Relaxed structures: P-3m1 Pr2O2Se(01-11) on Cmc21 Rb2S3(100)

5 cells of Pr2O2Se(01-11) on 2 of Rb2S3(100), with [5-1-4-3] along [01-1]; the film is strained by +2.9% and −3.2% in the plane and +0.0% along its normal. The learned potential PET-MAD placed the film on the substrate, for up to three pairs of terminations. DFT then relaxed up to 6 Å on each side of the interface, with the rest of the substrate held and the rest of the film rigid, and the same atoms of each slab alone.

The interface (60 O, 60 Pr, 40 Rb, 60 S and 30 Se atoms), relaxed in r2SCAN+rVV10:
250
Lattice="7.6384 10.3684 0 -7.6384 10.3684 0 0 0 50.4" pbc="T T F"
S -1.17 3.045 6.703
S -4.986 7.331 6.701
S 2.652 7.331 6.701
S -1.169 13.413 6.703
Rb 1.786 4.271 8.013
Rb -2.029 6.092 8.016
Rb 1.786 14.64 8.013
Rb -2.029 16.46 8.016
S 1.473 7.5 8.388
S -2.337 13.228 8.395
S 5.302 13.228 8.395
S 1.473 17.868 8.388
Rb 0.042 0.663 8.535
Rb -3.786 9.7 8.541
Rb 3.852 9.7 8.541
Rb 0.042 11.032 8.535
S -1.197 3.512 10.027
S -5.028 6.856 10.024
S 2.61 6.855 10.024
S -1.197 13.881 10.027
S -1.237 8.586 10.353
S -5.052 12.158 10.355
S 2.586 12.158 10.355
S -1.237 18.954 10.353
S 1.402 2.134 12.05
Rb -0.02 5.926 12.05
S -2.417 8.234 12.05
S 5.221 8.234 12.05
Rb -5.951 9.284 12.05
Rb 1.688 9.284 12.05
Rb -2.132 11.453 12.05
Rb 5.507 11.453 12.05
S 1.402 12.502 12.05
Rb -3.839 14.811 12.05
Rb 3.799 14.811 12.05
Rb -0.02 16.294 12.05
S -1.253 8.688 13.72
S 6.386 8.688 13.72
S -5.072 12.049 13.72
S 2.567 12.049 13.72
S -1.253 3.503 14.112
S 2.567 6.865 14.112
S -1.253 13.872 14.112
S 2.567 17.233 14.112
Rb -0.02 0.741 15.782
Rb 1.688 4.1 15.782
Rb -2.132 6.269 15.782
S 1.402 7.318 15.782
Rb -3.839 9.627 15.782
Rb 3.799 9.627 15.782
Rb -0.02 11.11 15.782
S -2.417 13.418 15.782
S 5.221 13.418 15.782
Rb 1.688 14.468 15.782
Rb -2.132 16.637 15.782
S 1.402 17.687 15.782
S -1.253 3.503 17.452
S 2.567 6.865 17.452
S -1.253 13.872 17.452
S 2.567 17.233 17.452
S -1.253 8.688 17.844
S 6.386 8.688 17.844
S -5.072 12.049 17.844
S 2.567 12.049 17.844
Rb -0.026 5.97 19.368
Rb 3.742 14.827 19.425
S 1.348 2.15 19.481
S 5.266 8.172 19.542
Rb 1.71 9.289 19.517
Rb 5.511 11.387 19.46
S 1.376 12.501 19.499
S -2.383 8.296 19.564
Rb -5.881 9.298 19.552
Rb -2.106 11.521 19.609
Rb -3.86 14.822 19.575
Rb 0.008 16.249 19.562
S -1.273 3.556 21.103
S -1.179 8.796 21.211
S 2.552 12.055 21.174
S -5.099 12.15 21.172
S -1.172 18.956 21.223
S 2.455 6.811 21.442
S -4.972 6.878 21.699
S -1.022 13.747 22.039
S 5.497 13.211 22.837
Rb -1.592 6.101 23.047
S -2.724 13.055 23.022
S 1.722 7.639 23.203
Rb 4.13 10.078 23.186
Rb 0.305 0.482 23.29
Rb 2.13 14.374 23.417
Rb 0.145 10.977 23.458
Rb 2.166 4.373 23.623
Rb -3.489 9.586 23.562
S 1.891 17.594 23.602
Rb -1.503 16.611 23.668
S -0.71 3.268 24.282
S 3.309 7.369 24.541
S -4.228 6.568 24.898
S -2.503 13.064 25.136
O -2.463 8.986 26.395
O 5.087 10.961 26.358
Se 1.009 13.055 26.492
O -2.393 17.237 26.496
O -2.443 4.824 26.672
Se -6.714 10.981 26.839
Pr -1.496 2.699 27.032
Se 0.91 4.742 27.025
Se 0.829 8.977 27.001
Pr -1.481 6.884 27.118
Pr 6.142 8.937 27.132
Pr -1.427 10.965 27.224
Pr -1.416 15.178 27.24
Se 0.767 17.233 27.156
Pr 3.088 6.888 27.386
Pr -4.547 8.86 27.39
Pr 3.086 15.191 27.44
Pr 3.089 11.011 27.455
Pr -4.422 13.066 27.619
O -2.111 13.068 27.991
O -3.554 6.905 28.248
O 4.068 8.947 28.226
O -3.608 10.849 28.224
O 4.049 13.05 28.197
O -3.589 15.283 28.217
O -0.92 2.687 29.413
O -0.931 6.846 29.42
O -0.95 19.351 29.435
O -0.885 10.91 29.514
O -0.887 15.23 29.525
Pr -0.018 13.072 30.143
Pr 0.078 0.643 30.185
Pr 0.079 4.773 30.151
Pr 0.106 8.886 30.209
Pr 0.091 17.275 30.207
Se 2.314 15.13 30.34
Se 2.329 6.845 30.369
Se -5.309 8.943 30.362
Se 2.314 11.031 30.351
Se -5.301 13.073 30.387
Pr -3.045 6.852 30.524
Pr 4.579 8.944 30.523
Pr -3.029 10.983 30.5
Pr 4.6 13.082 30.49
Pr -3.032 15.167 30.502
O -2.014 4.778 31.241
O -2.022 8.901 31.264
O 5.617 11.016 31.257
O -2.033 13.075 31.279
O -2.033 17.261 31.26
O 0.545 4.784 32.578
O 0.545 8.931 32.578
O -7.093 11.005 32.578
O 0.545 13.079 32.578
O 0.545 17.226 32.578
Pr 1.578 2.692 33.342
Pr 1.578 6.839 33.342
Pr -6.061 8.913 33.342
Pr 1.578 10.987 33.342
Pr 1.578 15.134 33.342
Se -3.81 6.855 33.476
Se 3.828 8.929 33.476
Se -3.81 11.002 33.476
Se 3.828 13.076 33.476
Se -3.81 15.15 33.476
Pr -1.561 4.793 33.612
Pr -1.561 8.94 33.612
Pr 6.077 11.014 33.612
Pr -1.561 13.087 33.612
Pr -1.561 17.235 33.612
O -0.527 2.699 34.379
O -0.527 6.846 34.379
O -0.527 10.994 34.379
O -0.527 15.141 34.379
O -0.527 19.288 34.379
O 2.037 6.858 35.708
O -5.602 8.931 35.708
O 2.037 11.005 35.708
O -5.602 13.079 35.708
O 2.037 15.152 35.708
Pr 3.07 4.766 36.472
Pr -4.569 6.839 36.472
Pr 3.07 8.913 36.472
Pr -4.569 10.987 36.472
Pr 3.07 13.06 36.472
Se -2.319 4.781 36.607
Se -2.319 8.929 36.607
Se 5.32 11.002 36.607
Se -2.319 13.076 36.607
Se -2.319 17.223 36.607
Pr -0.069 2.719 36.742
Pr -0.069 6.866 36.742
Pr -0.069 11.014 36.742
Pr -0.07 15.161 36.742
Pr -0.07 19.308 36.742
O 0.965 4.773 37.509
O 0.965 8.92 37.509
O -6.674 10.994 37.509
O 0.965 13.067 37.509
O 0.965 17.215 37.509
O -4.11 6.858 38.838
O 3.529 8.931 38.838
O -4.11 11.005 38.838
O 3.529 13.079 38.838
O -4.11 15.152 38.838
Pr -3.078 4.782 39.586
Pr 4.561 6.856 39.586
Pr -3.078 8.929 39.586
Pr 4.561 11.003 39.586
Pr -3.078 13.077 39.586
Se -0.808 2.71 39.742
Se -0.808 6.858 39.742
Se -0.808 11.005 39.742
Se -0.808 15.152 39.742
Se -0.808 19.3 39.742
Pr 1.439 4.784 39.931
Pr 1.439 8.932 39.931
Pr -6.199 11.005 39.931
Pr 1.439 13.079 39.931
Pr 1.439 17.226 39.931
O 2.462 6.857 40.697
O -5.176 8.931 40.697
O 2.462 11.004 40.697
O -5.176 13.078 40.697
O 2.462 15.152 40.697
O -2.569 4.781 41.891
O -2.569 8.928 41.891
O 5.07 11.002 41.891
O -2.569 13.075 41.891
O -2.569 17.223 41.891
Pr -1.572 2.708 42.655
Pr -1.572 6.856 42.655
Pr 6.066 8.929 42.655
Pr -1.572 11.003 42.655
Pr -1.572 15.15 42.655
Pr 2.996 6.856 43.06
Pr -4.642 8.93 43.06
Pr 2.996 11.004 43.06
Pr -4.642 13.078 43.06
Pr 2.996 15.151 43.06
Se 0.641 4.785 43.153
Se 0.641 8.932 43.153
Se -6.997 11.006 43.153
Se 0.641 13.079 43.153
Se 0.641 17.227 43.153
O -3.616 6.855 43.581
O 4.022 8.929 43.581
O -3.616 11.003 43.581
O 4.022 13.076 43.581
O -3.616 15.15 43.581

The strained slab of P-3m1 Pr2O2Se(01-11) alone (60 O, 60 Pr and 30 Se atoms), relaxed in r2SCAN+rVV10:
150
Lattice="7.6384 10.3684 0 -7.6384 10.3684 0 0 0 30.24" pbc="T T F"
O -2.537 4.774 6.629
O -2.537 8.921 6.629
O 5.102 10.995 6.629
O -2.537 13.069 6.629
O -2.537 17.216 6.629
Se 0.832 4.774 7.096
Se 0.832 8.921 7.096
Se -6.806 10.995 7.096
Se 0.832 13.069 7.096
Se 0.832 17.216 7.096
Pr -1.528 2.7 7.179
Pr -1.528 6.847 7.179
Pr 6.11 8.921 7.179
Pr -1.528 10.995 7.179
Pr -1.528 15.142 7.179
Pr 3.045 6.847 7.572
Pr -4.594 8.921 7.572
Pr 3.045 10.995 7.572
Pr -4.594 13.068 7.572
Pr 3.045 15.142 7.572
O -3.605 6.847 8.324
O 4.033 8.921 8.324
O -3.605 10.995 8.324
O 4.033 13.068 8.324
O -3.605 15.142 8.324
O -0.957 2.701 9.497
O -0.957 6.848 9.497
O -0.957 10.995 9.497
O -0.957 15.143 9.497
O -0.957 19.29 9.497
Pr 0.061 0.626 10.244
Pr 0.061 4.773 10.244
Pr 0.061 8.921 10.244
Pr 0.061 13.068 10.244
Pr 0.061 17.215 10.244
Se 2.311 6.848 10.461
Se -5.328 8.921 10.461
Se 2.311 10.995 10.461
Se -5.328 13.068 10.461
Se 2.311 15.142 10.461
Pr -3.055 6.848 10.602
Pr 4.583 8.922 10.602
Pr -3.055 10.996 10.602
Pr 4.583 13.069 10.602
Pr -3.055 15.143 10.602
O -2.034 4.776 11.324
O -2.034 8.923 11.324
O 5.605 10.997 11.324
O -2.034 13.07 11.324
O -2.034 17.218 11.323
O 0.524 4.774 12.66
O 0.524 8.922 12.66
O -7.114 10.995 12.66
O 0.524 13.069 12.66
O 0.524 17.216 12.66
Pr 1.557 2.682 13.424
Pr 1.557 6.83 13.424
Pr -6.081 8.903 13.424
Pr 1.557 10.977 13.424
Pr 1.557 15.124 13.424
Se -3.831 6.845 13.559
Se 3.807 8.919 13.559
Se -3.831 10.993 13.559
Se 3.807 13.066 13.559
Se -3.831 15.14 13.559
Pr -1.582 4.783 13.694
Pr -1.582 8.93 13.694
Pr 6.056 11.004 13.694
Pr -1.582 13.078 13.694
Pr -1.582 17.225 13.694
O -0.548 2.689 14.461
O -0.548 6.837 14.461
O -0.548 10.984 14.461
O -0.548 15.131 14.461
O -0.548 19.279 14.461
O 2.016 6.848 15.791
O -5.622 8.922 15.791
O 2.016 10.995 15.791
O -5.622 13.069 15.791
O 2.016 15.143 15.791
Pr 3.049 4.756 16.555
Pr -4.59 6.83 16.555
Pr 3.049 8.903 16.555
Pr -4.59 10.977 16.555
Pr 3.049 13.051 16.555
Se -2.339 4.772 16.689
Se -2.339 8.919 16.689
Se 5.299 10.993 16.689
Se -2.339 13.066 16.689
Se -2.339 17.214 16.689
Pr -0.09 2.709 16.825
Pr -0.09 6.857 16.825
Pr -0.09 11.004 16.825
Pr -0.09 15.151 16.825
Pr -0.09 19.299 16.825
O 0.944 4.763 17.591
O 0.944 8.91 17.591
O -6.694 10.984 17.591
O 0.944 13.058 17.591
O 0.944 17.205 17.591
O 3.508 4.774 18.921
O -4.131 6.848 18.921
O 3.508 8.922 18.921
O -4.131 10.995 18.921
O 3.508 13.069 18.921
Pr -3.099 4.772 19.669
Pr 4.54 6.846 19.669
Pr -3.099 8.92 19.669
Pr 4.54 10.993 19.669
Pr -3.099 13.067 19.669
Se -0.829 2.701 19.825
Se -0.829 6.848 19.825
Se -0.829 10.995 19.825
Se -0.829 15.143 19.825
Se -0.829 19.29 19.825
Pr 1.419 4.775 20.014
Pr 1.418 8.922 20.014
Pr -6.22 10.996 20.014
Pr 1.418 13.069 20.014
Pr 1.418 17.217 20.014
O 2.441 6.847 20.78
O -5.197 8.921 20.78
O 2.441 10.995 20.78
O -5.197 13.068 20.78
O 2.441 15.142 20.78
O -2.589 4.771 21.973
O -2.589 8.918 21.973
O 5.049 10.992 21.973
O -2.589 13.066 21.973
O -2.589 17.213 21.973
Pr -1.593 2.699 22.738
Pr -1.593 6.846 22.738
Pr 6.046 8.92 22.738
Pr -1.593 10.993 22.738
Pr -1.593 15.141 22.738
Pr 2.975 6.847 23.143
Pr -4.663 8.921 23.143
Pr 2.975 10.994 23.143
Pr -4.663 13.068 23.143
Pr 2.975 15.142 23.143
Se 0.62 4.775 23.236
Se 0.62 8.922 23.236
Se -7.018 10.996 23.236
Se 0.62 13.07 23.236
Se 0.62 17.217 23.236
O -3.637 6.846 23.664
O 4.002 8.919 23.664
O -3.637 10.993 23.664
O 4.002 13.067 23.664
O -3.637 15.14 23.664
